Relaxed structures from a DFT study of Al on Rh's site at the 1/2⟨110⟩ edge dislocation in Rh (Fm-3m)

They can include metastable forms and reference structures, such as a clean host or a free molecule. Learned potentials proposed many of the starting structures, and made any amorphous part.

The defect in the dipole's cell (AlRh743), relaxed in PBEsol with the first 502 atoms held:
744
Lattice="41.6992 0 0 0.0692 26.1953 2.3156 0 0 9.2623" pbc="T T T"
Rh 36.153 1.019 0.745
Rh 14 1.176 0.719
Rh 38.925 1.153 0.724
Rh 0.006 1.285 0.7
Rh 11.214 1.309 0.691
Rh 2.791 1.379 0.671
Rh 5.601 1.407 0.656
Rh 8.422 1.389 0.664
Rh 22.491 7.32 0.716
Rh 25.157 7.276 0.715
Rh 27.825 7.275 0.715
Rh 30.493 7.317 0.715
Rh 19.832 7.403 0.717
Rh 33.156 7.396 0.716
Rh 17.188 7.516 0.725
Rh 35.806 7.503 0.72
Rh 38.43 7.634 0.739
Rh 30.628 0.792 0.788
Rh 33.389 0.894 0.767
Rh 14.578 7.658 0.751
Rh 12.017 7.824 0.811
Rh 41.007 7.792 0.788
Rh 1.848 7.905 0.868
Rh 4.384 7.889 0.949
Rh 9.481 7.899 0.9
Rh 6.939 7.875 0.963
Rh 7.033 3.547 1.344
Rh 12.718 3.399 1.441
Rh 1.308 3.503 1.411
Rh 9.903 3.521 1.391
Rh 4.162 3.551 1.354
Rh 23.738 2.932 1.529
Rh 26.478 2.904 1.532
Rh 29.216 2.93 1.529
Rh 20.998 3.008 1.517
Rh 31.953 3.004 1.519
Rh 18.252 3.119 1.499
Rh 34.696 3.109 1.502
Rh 37.447 3.234 1.481
Rh 15.493 3.253 1.474
Rh 40.213 3.371 1.452
Rh 29.138 9.481 1.477
Rh 31.776 9.541 1.483
Rh 34.407 9.638 1.492
Rh 15.987 9.783 1.515
Rh 37.022 9.764 1.509
Rh 13.395 9.936 1.548
Rh 39.62 9.91 1.537
Rh 34.248 16.243 1.51
Rh 36.844 16.389 1.54
Rh 0.509 10.043 1.577
Rh 3.093 10.103 1.615
Rh 5.663 10.103 1.632
Rh 8.229 10.099 1.623
Rh 10.809 10.058 1.59
Rh 39.457 16.518 1.558
Rh 0.388 16.619 1.567
Rh 10.941 16.633 1.568
Rh 3.026 16.684 1.574
Rh 5.665 16.708 1.577
Rh 8.304 16.691 1.575
Rh 5.607 5.671 1.94
Rh 2.731 5.662 2.002
Rh 8.459 5.662 1.965
Rh 11.401 5.601 2.108
Rh 16.992 5.339 2.244
Rh 35.967 5.327 2.25
Rh 14.24 5.472 2.208
Rh 38.702 5.452 2.223
Rh 41.498 5.583 2.156
Rh 7.062 25.436 2.25
Rh 22.426 5.138 2.272
Rh 25.132 5.09 2.277
Rh 27.836 5.09 2.277
Rh 30.541 5.136 2.273
Rh 19.714 5.225 2.262
Rh 33.25 5.219 2.264
Rh 33.052 11.78 2.257
Rh 35.662 11.901 2.276
Rh 38.263 12.043 2.299
Rh 12.157 12.201 2.336
Rh 40.862 12.181 2.328
Rh 35.438 18.519 2.309
Rh 38.056 18.652 2.33
Rh 1.667 18.846 2.336
Rh 40.704 18.763 2.335
Rh 4.334 18.893 2.336
Rh 7.002 18.897 2.336
Rh 9.669 18.858 2.336
Rh 34.92 25 2.33
Rh 37.693 25.135 2.309
Rh 12.598 25.284 2.283
Rh 40.458 25.262 2.287
Rh 1.52 25.368 2.266
Rh 4.286 25.429 2.251
Rh 9.834 25.385 2.261
Rh 1.765 12.274 2.36
Rh 4.365 12.309 2.383
Rh 6.959 12.308 2.386
Rh 9.555 12.281 2.368
Rh 32.139 24.871 2.355
Rh 15.391 1.105 3.046
Rh 37.538 1.086 3.05
Rh 12.607 1.247 3.021
Rh 40.314 1.221 3.028
Rh 1.398 1.339 3
Rh 4.191 1.401 2.976
Rh 7.014 1.404 2.972
Rh 9.82 1.358 2.991
Rh 23.824 7.293 3.031
Rh 26.491 7.27 3.03
Rh 29.16 7.291 3.031
Rh 21.16 7.357 3.032
Rh 31.826 7.352 3.031
Rh 34.484 7.447 3.033
Rh 18.507 7.456 3.035
Rh 15.878 7.583 3.05
Rh 37.122 7.566 3.042
Rh 34.305 14.039 3.05
Rh 29.246 0.758 3.112
Rh 32.009 0.839 3.093
Rh 34.77 0.955 3.071
Rh 13.291 7.742 3.093
Rh 39.725 7.71 3.074
Rh 0.58 7.864 3.14
Rh 36.904 14.182 3.078
Rh 39.507 14.319 3.099
Rh 0.423 14.427 3.116
Rh 10.9 14.44 3.12
Rh 3.044 14.491 3.131
Rh 5.663 14.512 3.139
Rh 8.281 14.496 3.134
Rh 36.52 20.767 3.131
Rh 39.245 20.887 3.111
Rh 0.26 20.987 3.099
Rh 11.084 21.003 3.098
Rh 2.967 21.057 3.092
Rh 5.671 21.086 3.089
Rh 8.376 21.067 3.091
Rh 3.115 7.908 3.229
Rh 10.748 7.88 3.169
Rh 33.753 20.635 3.176
Rh 5.66 7.875 3.282
Rh 8.213 7.888 3.255
Rh 2.727 3.541 3.696
Rh 5.598 3.55 3.658
Rh 8.47 3.543 3.677
Rh 11.318 3.47 3.736
Rh 25.108 2.911 3.847
Rh 27.847 2.91 3.847
Rh 22.369 2.965 3.84
Rh 30.584 2.962 3.841
Rh 19.627 3.06 3.824
Rh 33.324 3.054 3.827
Rh 16.875 3.184 3.803
Rh 36.07 3.17 3.808
Rh 14.108 3.325 3.774
Rh 38.828 3.302 3.783
Rh 41.604 3.441 3.75
Rh 30.457 9.506 3.795
Rh 33.093 9.586 3.803
Rh 35.717 9.698 3.815
Rh 38.323 9.835 3.837
Rh 14.689 9.859 3.846
Rh 35.545 16.317 3.842
Rh 1.567 23.199 3.843
Rh 9.782 23.215 3.841
Rh 4.304 23.256 3.836
Rh 7.043 23.263 3.835
Rh 12.102 10.006 3.884
Rh 40.914 9.983 3.872
Rh 1.802 10.084 3.913
Rh 4.38 10.106 3.942
Rh 6.945 10.101 3.946
Rh 9.517 10.087 3.924
Rh 38.149 16.457 3.866
Rh 40.77 16.573 3.879
Rh 1.706 16.656 3.886
Rh 4.346 16.701 3.892
Rh 6.985 16.704 3.892
Rh 9.623 16.667 3.887
Rh 35.018 22.852 3.903
Rh 37.778 22.985 3.877
Rh 12.524 23.124 3.856
Rh 40.526 23.104 3.858
Rh 9.921 5.642 4.338
Rh 4.181 5.672 4.271
Rh 7.027 5.668 4.258
Rh 1.252 5.631 4.398
Rh 15.623 5.404 4.545
Rh 12.839 5.542 4.488
Rh 40.089 5.519 4.515
Rh 23.779 5.109 4.591
Rh 26.484 5.084 4.593
Rh 29.188 5.107 4.591
Rh 21.071 5.178 4.583
Rh 31.895 5.173 4.585
Rh 18.355 5.279 4.57
Rh 34.607 5.27 4.573
Rh 37.33 5.388 4.554
Rh 31.743 11.733 4.564
Rh 34.359 11.836 4.581
Rh 36.964 11.971 4.602
Rh 13.456 12.138 4.636
Rh 39.562 12.115 4.629
Rh 34.145 18.441 4.602
Rh 36.742 18.589 4.638
Rh 39.378 18.711 4.65
Rh 36.308 25.068 4.635
Rh 13.981 25.221 4.61
Rh 39.076 25.2 4.614
Rh 0.14 25.319 4.592
Rh 11.216 25.34 4.587
Rh 2.901 25.405 4.573
Rh 5.673 25.44 4.565
Rh 8.449 25.417 4.569
Rh 0.464 12.235 4.659
Rh 10.856 12.248 4.668
Rh 3.066 12.298 4.689
Rh 5.662 12.311 4.703
Rh 8.256 12.3 4.695
Rh 0.334 18.808 4.651
Rh 11.001 18.823 4.651
Rh 3 18.874 4.652
Rh 5.669 18.9 4.652
Rh 8.336 18.883 4.652
Rh 33.53 24.933 4.658
Rh 0.006 1.285 5.331
Rh 11.214 1.309 5.322
Rh 2.791 1.379 5.302
Rh 5.601 1.407 5.287
Rh 8.422 1.389 5.295
Rh 22.491 7.32 5.347
Rh 25.157 7.276 5.346
Rh 27.825 7.275 5.346
Rh 30.493 7.317 5.347
Rh 19.832 7.403 5.348
Rh 33.156 7.396 5.347
Rh 30.628 0.792 5.419
Rh 33.389 0.894 5.398
Rh 36.153 1.019 5.376
Rh 14 1.176 5.35
Rh 38.925 1.153 5.355
Rh 17.188 7.516 5.356
Rh 35.806 7.503 5.351
Rh 38.43 7.634 5.37
Rh 14.578 7.658 5.382
Rh 12.017 7.824 5.443
Rh 41.007 7.792 5.419
Rh 33.005 13.975 5.351
Rh 35.604 14.11 5.38
Rh 38.204 14.253 5.405
Rh 12.208 14.394 5.427
Rh 40.813 14.378 5.423
Rh 1.733 14.465 5.44
Rh 9.59 14.474 5.443
Rh 37.885 20.829 5.435
Rh 40.603 20.94 5.42
Rh 1.614 21.026 5.41
Rh 9.729 21.04 5.409
Rh 4.32 21.077 5.406
Rh 7.023 21.083 5.405
Rh 1.848 7.905 5.5
Rh 9.481 7.899 5.531
Rh 4.354 14.506 5.452
Rh 6.972 14.509 5.454
Rh 35.145 20.702 5.464
Rh 4.384 7.889 5.58
Rh 6.939 7.875 5.594
Rh 1.308 3.503 6.042
Rh 7.033 3.547 5.975
Rh 9.903 3.521 6.022
Rh 4.162 3.551 5.985
Rh 20.998 3.008 6.148
Rh 18.252 3.119 6.13
Rh 34.696 3.109 6.133
Rh 37.447 3.234 6.112
Rh 15.493 3.252 6.105
Rh 12.718 3.399 6.072
Rh 40.213 3.371 6.083
Rh 29.138 9.481 6.108
Rh 31.776 9.541 6.114
Rh 34.407 9.638 6.123
Rh 15.987 9.783 6.147
Rh 37.022 9.764 6.14
Rh 34.248 16.243 6.141
Rh 5.673 23.266 6.15
Rh 23.738 2.932 6.16
Rh 26.478 2.904 6.163
Rh 29.216 2.93 6.161
Rh 31.953 3.004 6.15
Rh 13.395 9.936 6.179
Rh 39.62 9.91 6.169
Rh 0.509 10.043 6.208
Rh 3.093 10.103 6.246
Rh 10.809 10.058 6.221
Rh 36.844 16.389 6.171
Rh 39.457 16.518 6.189
Rh 0.388 16.619 6.198
Rh 10.941 16.633 6.199
Rh 3.026 16.684 6.205
Rh 5.665 16.708 6.208
Rh 8.304 16.691 6.206
Rh 33.633 22.782 6.235
Rh 36.4 22.92 6.205
Rh 39.153 23.047 6.183
Rh 0.198 23.155 6.166
Rh 2.935 23.233 6.154
Rh 8.413 23.245 6.153
Rh 11.152 23.174 6.163
Rh 5.663 10.103 6.263
Rh 8.229 10.099 6.254
Rh 2.731 5.662 6.633
Rh 5.607 5.671 6.571
Rh 8.459 5.662 6.597
Rh 11.401 5.601 6.739
Rh 14.24 5.472 6.839
Rh 41.498 5.583 6.787
Rh 22.426 5.138 6.903
Rh 25.132 5.09 6.908
Rh 27.836 5.09 6.908
Rh 30.541 5.136 6.904
Rh 19.714 5.225 6.893
Rh 33.25 5.219 6.895
Rh 16.992 5.339 6.875
Rh 35.967 5.327 6.881
Rh 38.702 5.452 6.854
Rh 33.052 11.78 6.888
Rh 35.662 11.901 6.907
Rh 38.263 12.043 6.93
Rh 35.438 18.519 6.94
Rh 37.693 25.135 6.94
Rh 12.598 25.284 6.914
Rh 40.458 25.262 6.919
Rh 1.52 25.368 6.897
Rh 4.286 25.429 6.883
Rh 7.062 25.436 6.881
Rh 9.834 25.385 6.892
Rh 12.157 12.201 6.967
Rh 40.862 12.181 6.959
Rh 1.765 12.274 6.991
Rh 4.365 12.309 7.014
Rh 6.959 12.308 7.017
Rh 9.555 12.281 6.999
Rh 38.056 18.652 6.961
Rh 1.667 18.846 6.967
Rh 40.704 18.763 6.967
Rh 4.334 18.893 6.967
Rh 7.002 18.897 6.967
Rh 9.669 18.858 6.967
Rh 32.139 24.871 6.986
Rh 34.92 25 6.961
Rh 1.398 1.339 7.631
Rh 4.191 1.401 7.607
Rh 7.014 1.404 7.603
Rh 9.82 1.358 7.622
Rh 29.246 0.758 7.742
Rh 32.009 0.839 7.724
Rh 34.77 0.955 7.702
Rh 15.391 1.105 7.677
Rh 37.538 1.086 7.681
Rh 12.607 1.247 7.652
Rh 40.314 1.221 7.659
Rh 23.824 7.293 7.662
Rh 26.491 7.27 7.661
Rh 29.16 7.291 7.662
Rh 21.16 7.357 7.663
Rh 31.826 7.352 7.662
Rh 34.484 7.447 7.663
Rh 18.507 7.456 7.666
Rh 15.878 7.583 7.681
Rh 37.122 7.566 7.673
Rh 13.291 7.742 7.723
Rh 39.725 7.71 7.705
Rh 34.305 14.039 7.682
Rh 36.904 14.182 7.709
Rh 39.507 14.319 7.73
Rh 0.423 14.427 7.747
Rh 39.245 20.887 7.742
Rh 0.26 20.987 7.73
Rh 11.084 21.003 7.729
Rh 2.967 21.057 7.723
Rh 5.671 21.086 7.721
Rh 8.376 21.067 7.722
Rh 0.58 7.864 7.771
Rh 10.748 7.88 7.8
Rh 10.9 14.44 7.751
Rh 3.044 14.491 7.762
Rh 5.663 14.512 7.77
Rh 8.281 14.496 7.765
Rh 33.753 20.635 7.808
Rh 36.52 20.767 7.763
Rh 3.115 7.909 7.86
Rh 5.66 7.875 7.913
Rh 8.213 7.888 7.885
Rh 2.727 3.541 8.327
Rh 5.598 3.55 8.288
Rh 8.47 3.543 8.308
Rh 16.874 3.183 8.434
Rh 36.07 3.17 8.439
Rh 14.108 3.325 8.405
Rh 38.828 3.302 8.414
Rh 41.604 3.441 8.381
Rh 11.318 3.469 8.366
Rh 30.457 9.506 8.426
Rh 33.093 9.586 8.434
Rh 35.717 9.698 8.446
Rh 25.108 2.911 8.478
Rh 27.847 2.91 8.478
Rh 22.369 2.965 8.471
Rh 30.584 2.962 8.472
Rh 19.627 3.06 8.455
Rh 33.324 3.054 8.457
Rh 38.323 9.835 8.468
Rh 14.689 9.859 8.477
Rh 12.102 10.006 8.515
Rh 40.914 9.983 8.503
Rh 1.802 10.084 8.544
Rh 35.545 16.317 8.473
Rh 38.149 16.457 8.497
Rh 40.77 16.573 8.51
Rh 1.706 16.656 8.517
Rh 4.346 16.701 8.523
Rh 6.985 16.704 8.523
Rh 9.623 16.667 8.518
Rh 35.018 22.852 8.534
Rh 37.778 22.985 8.508
Rh 12.524 23.124 8.487
Rh 40.526 23.104 8.489
Rh 1.567 23.199 8.474
Rh 9.782 23.215 8.472
Rh 4.304 23.256 8.467
Rh 7.043 23.263 8.466
Rh 4.38 10.106 8.573
Rh 6.945 10.101 8.577
Rh 9.517 10.087 8.555
Rh 4.181 5.672 8.902
Rh 7.027 5.668 8.889
Rh 1.251 5.631 9.029
Rh 9.921 5.642 8.969
Rh 12.839 5.542 9.119
Rh 40.089 5.519 9.145
Rh 23.779 5.109 9.221
Rh 26.484 5.084 9.224
Rh 29.188 5.107 9.222
Rh 21.071 5.178 9.214
Rh 31.895 5.173 9.216
Rh 18.355 5.279 9.201
Rh 34.607 5.27 9.204
Rh 15.623 5.404 9.176
Rh 37.33 5.388 9.185
Rh 31.743 11.733 9.195
Rh 34.359 11.836 9.212
Rh 36.964 11.971 9.233
Rh 34.145 18.441 9.233
Rh 13.981 25.221 9.241
Rh 39.076 25.2 9.245
Rh 0.14 25.319 9.223
Rh 11.216 25.34 9.218
Rh 2.901 25.405 9.204
Rh 5.673 25.44 9.196
Rh 8.449 25.417 9.2
Rh 13.456 12.138 9.266
Rh 39.562 12.115 9.259
Rh 0.464 12.235 9.29
Rh 10.856 12.248 9.299
Rh 3.066 12.298 9.32
Rh 5.662 12.311 9.334
Rh 8.256 12.3 9.326
Rh 36.742 18.589 9.269
Rh 39.378 18.711 9.28
Rh 0.334 18.808 9.282
Rh 11.001 18.823 9.282
Rh 3 18.874 9.282
Rh 5.669 18.9 9.283
Rh 8.336 18.883 9.282
Rh 33.53 24.933 9.288
Rh 36.308 25.068 9.266
Rh 33.005 13.975 9.982
Rh 35.604 14.11 10.011
Rh 38.204 14.253 10.035
Rh 1.614 21.026 10.041
Rh 9.729 21.04 10.04
Rh 4.32 21.078 10.036
Rh 7.023 21.083 10.036
Rh 12.208 14.394 10.057
Rh 40.813 14.378 10.054
Rh 1.733 14.465 10.071
Rh 4.354 14.506 10.083
Rh 6.972 14.509 10.085
Rh 9.59 14.474 10.074
Rh 35.145 20.702 10.095
Rh 37.885 20.829 10.066
Rh 40.603 20.94 10.051
Rh 36.4 22.92 10.836
Rh 39.153 23.047 10.813
Rh 0.198 23.155 10.796
Rh 2.935 23.233 10.785
Rh 8.413 23.245 10.784
Rh 11.152 23.174 10.794
Rh 5.673 23.266 10.781
Rh 33.633 22.782 10.866
Rh 16.781 1.033 0.742
Rh 25.084 0.738 0.8
Rh 27.862 0.738 0.8
Rh 22.316 0.794 0.788
Rh 19.553 0.898 0.765
Rh 23.93 16.083 1.428
Rh 29.074 16.066 1.427
Rh 21.224 9.545 1.485
Rh 23.859 9.484 1.476
Rh 26.498 9.463 1.473
Rh 18.596 9.647 1.496
Rh 21.362 16.103 1.474
Rh 31.658 16.117 1.467
Rh 18.783 16.259 1.515
Rh 16.184 16.404 1.543
Rh 13.571 16.536 1.56
Al 22.694 18.298 2.136
Rh 25.198 18.309 2.075
Rh 27.784 18.289 2.083
Rh 22.575 11.706 2.24
Rh 25.193 11.663 2.228
Rh 27.812 11.664 2.228
Rh 30.432 11.699 2.24
Rh 30.316 18.262 2.163
Rh 19.957 11.783 2.261
Rh 17.349 11.913 2.28
Rh 14.753 12.064 2.306
Rh 20.21 18.369 2.277
Rh 32.861 18.361 2.253
Rh 17.599 18.532 2.314
Rh 14.99 18.669 2.333
Rh 12.336 18.78 2.336
Rh 18.149 25.01 2.329
Rh 15.369 25.153 2.306
Rh 23.723 24.785 2.382
Rh 26.545 24.768 2.394
Rh 29.355 24.785 2.38
Rh 20.937 24.87 2.355
Rh 21.311 13.928 3.02
Rh 23.91 13.876 2.988
Rh 26.502 13.864 2.975
Rh 29.099 13.872 2.988
Rh 31.703 13.925 3.018
Rh 26.472 0.729 3.116
Rh 20.933 0.841 3.092
Rh 23.698 0.758 3.111
Rh 18.169 0.962 3.069
Rh 18.712 14.047 3.051
Rh 16.117 14.199 3.081
Rh 13.514 14.338 3.102
Rh 16.531 20.783 3.137
Rh 13.8 20.905 3.112
Rh 19.297 20.641 3.186
Rh 22.205 20.488 3.322
Rh 30.877 20.529 3.297
Rh 25.125 20.513 3.414
Rh 27.962 20.499 3.407
Rh 25.212 16.078 3.731
Rh 27.784 16.07 3.73
Rh 22.541 9.509 3.795
Rh 25.179 9.467 3.789
Rh 27.818 9.467 3.79
Rh 19.908 9.591 3.805
Rh 17.289 9.711 3.82
Rh 22.646 16.088 3.764
Rh 30.364 16.08 3.761
Rh 20.068 16.172 3.805
Rh 32.952 16.173 3.804
Rh 17.48 16.331 3.843
Rh 14.878 16.473 3.869
Rh 12.257 16.589 3.88
Rh 20.83 22.708 3.941
Rh 32.24 22.714 3.936
Rh 18.04 22.861 3.906
Rh 15.276 23.003 3.878
Rh 23.665 22.625 3.99
Rh 26.55 22.625 4.021
Rh 29.412 22.626 3.988
Rh 23.93 18.301 4.388
Rh 26.495 18.303 4.383
Rh 29.055 18.264 4.437
Rh 23.885 11.676 4.547
Rh 26.503 11.659 4.541
Rh 29.122 11.676 4.548
Rh 31.592 18.293 4.528
Rh 21.265 11.734 4.565
Rh 18.652 11.845 4.584
Rh 16.051 11.988 4.607
Rh 21.403 18.264 4.569
Rh 18.88 18.448 4.608
Rh 16.288 18.603 4.645
Rh 16.757 25.082 4.633
Rh 13.656 18.728 4.651
Rh 22.329 24.818 4.686
Rh 25.13 24.767 4.705
Rh 27.956 24.769 4.706
Rh 30.749 24.821 4.684
Rh 19.546 24.933 4.655
Rh 22.611 13.883 5.325
Rh 25.207 13.866 5.294
Rh 27.801 13.862 5.294
Rh 30.402 13.89 5.317
Rh 25.085 0.738 5.43
Rh 27.862 0.738 5.431
Rh 22.316 0.793 5.419
Rh 19.552 0.899 5.397
Rh 16.782 1.032 5.373
Rh 20.011 13.978 5.353
Rh 17.414 14.123 5.383
Rh 14.817 14.272 5.408
Rh 15.16 20.847 5.438
Rh 12.441 20.958 5.42
Rh 32.338 20.574 5.537
Rh 17.907 20.713 5.472
Rh 20.732 20.573 5.554
Rh 23.675 20.509 5.7
Rh 26.543 20.504 5.73
Rh 29.403 20.504 5.687
Rh 26.505 16.07 6.043
Rh 21.224 9.544 6.116
Rh 23.86 9.483 6.107
Rh 26.499 9.463 6.104
Rh 18.596 9.648 6.127
Rh 21.358 16.109 6.109
Rh 23.939 16.076 6.059
Rh 29.075 16.066 6.058
Rh 31.66 16.115 6.097
Rh 18.773 16.249 6.144
Rh 16.181 16.404 6.175
Rh 13.569 16.535 6.191
Rh 19.43 22.786 6.238
Rh 16.656 22.934 6.206
Rh 13.898 23.067 6.182
Rh 25.106 22.623 6.327
Rh 27.98 22.621 6.327
Rh 22.237 22.653 6.28
Rh 30.835 22.656 6.275
Rh 25.235 18.3 6.7
Rh 27.79 18.287 6.712
Rh 22.69 18.266 6.79
Rh 30.327 18.261 6.796
Rh 22.575 11.703 6.87
Rh 25.195 11.662 6.857
Rh 27.812 11.662 6.859
Rh 30.432 11.699 6.871
Rh 19.957 11.784 6.89
Rh 17.35 11.914 6.911
Rh 14.754 12.065 6.937
Rh 20.152 18.362 6.891
Rh 32.865 18.359 6.884
Rh 17.59 18.529 6.948
Rh 15.368 25.154 6.937
Rh 14.976 18.669 6.964
Rh 12.33 18.78 6.967
Rh 23.725 24.783 7.015
Rh 26.541 24.764 7.023
Rh 29.355 24.785 7.012
Rh 20.935 24.872 6.987
Rh 18.149 25.009 6.961
Rh 23.912 13.871 7.621
Rh 26.506 13.862 7.606
Rh 29.101 13.87 7.619
Rh 31.704 13.925 7.649
Rh 26.474 0.732 7.748
Rh 20.934 0.842 7.724
Rh 23.699 0.76 7.742
Rh 18.168 0.964 7.7
Rh 21.309 13.926 7.655
Rh 18.711 14.049 7.683
Rh 16.117 14.201 7.713
Rh 13.514 14.338 7.734
Rh 13.799 20.906 7.744
Rh 19.304 20.643 7.821
Rh 16.528 20.783 7.768
Rh 30.876 20.53 7.93
Rh 22.217 20.531 7.952
Rh 25.116 20.505 8.038
Rh 27.955 20.498 8.039
Rh 22.541 9.51 8.426
Rh 25.18 9.468 8.42
Rh 27.817 9.47 8.422
Rh 19.907 9.591 8.436
Rh 22.652 16.084 8.395
Rh 25.226 16.066 8.367
Rh 27.789 16.068 8.364
Rh 30.367 16.08 8.392
Rh 20.069 16.177 8.446
Rh 32.954 16.172 8.435
Rh 17.29 9.714 8.452
Rh 17.485 16.332 8.481
Rh 14.879 16.474 8.5
Rh 12.257 16.589 8.511
Rh 18.042 22.861 8.537
Rh 15.276 23.003 8.509
Rh 23.671 22.631 8.626
Rh 29.412 22.625 8.62
Rh 20.834 22.71 8.575
Rh 32.24 22.714 8.567
Rh 26.542 22.624 8.65
Rh 23.966 18.273 9.028
Rh 26.507 18.301 9.011
Rh 29.06 18.266 9.064
Rh 21.267 11.732 9.196
Rh 23.884 11.675 9.179
Rh 26.501 11.664 9.173
Rh 29.121 11.676 9.18
Rh 18.654 11.851 9.217
Rh 16.052 11.989 9.239
Rh 21.451 18.29 9.167
Rh 31.594 18.294 9.159
Rh 18.904 18.452 9.244
Rh 16.295 18.603 9.271
Rh 13.659 18.728 9.282
Rh 22.327 24.819 9.318
Rh 25.13 24.771 9.337
Rh 27.953 24.768 9.335
Rh 30.749 24.821 9.315
Rh 19.543 24.937 9.289
Rh 16.757 25.082 9.265
Rh 25.212 13.856 9.926
Rh 27.802 13.864 9.926
Rh 30.402 13.89 9.948
Rh 22.612 13.896 9.951
Rh 20.007 13.968 9.98
Rh 17.414 14.125 10.016
Rh 14.817 14.272 10.039
Rh 17.909 20.711 10.103
Rh 15.162 20.847 10.07
Rh 12.441 20.958 10.051
Rh 20.739 20.573 10.184
Rh 32.339 20.574 10.168
Rh 23.704 20.504 10.332
Rh 29.401 20.505 10.317
Rh 26.529 20.502 10.363
Rh 26.5 16.079 10.675
Rh 16.658 22.934 10.838
Rh 13.899 23.066 10.813
Rh 22.249 22.641 10.919
Rh 30.835 22.655 10.906
Rh 19.435 22.785 10.87
Rh 25.116 22.635 10.967
Rh 27.975 22.62 10.957
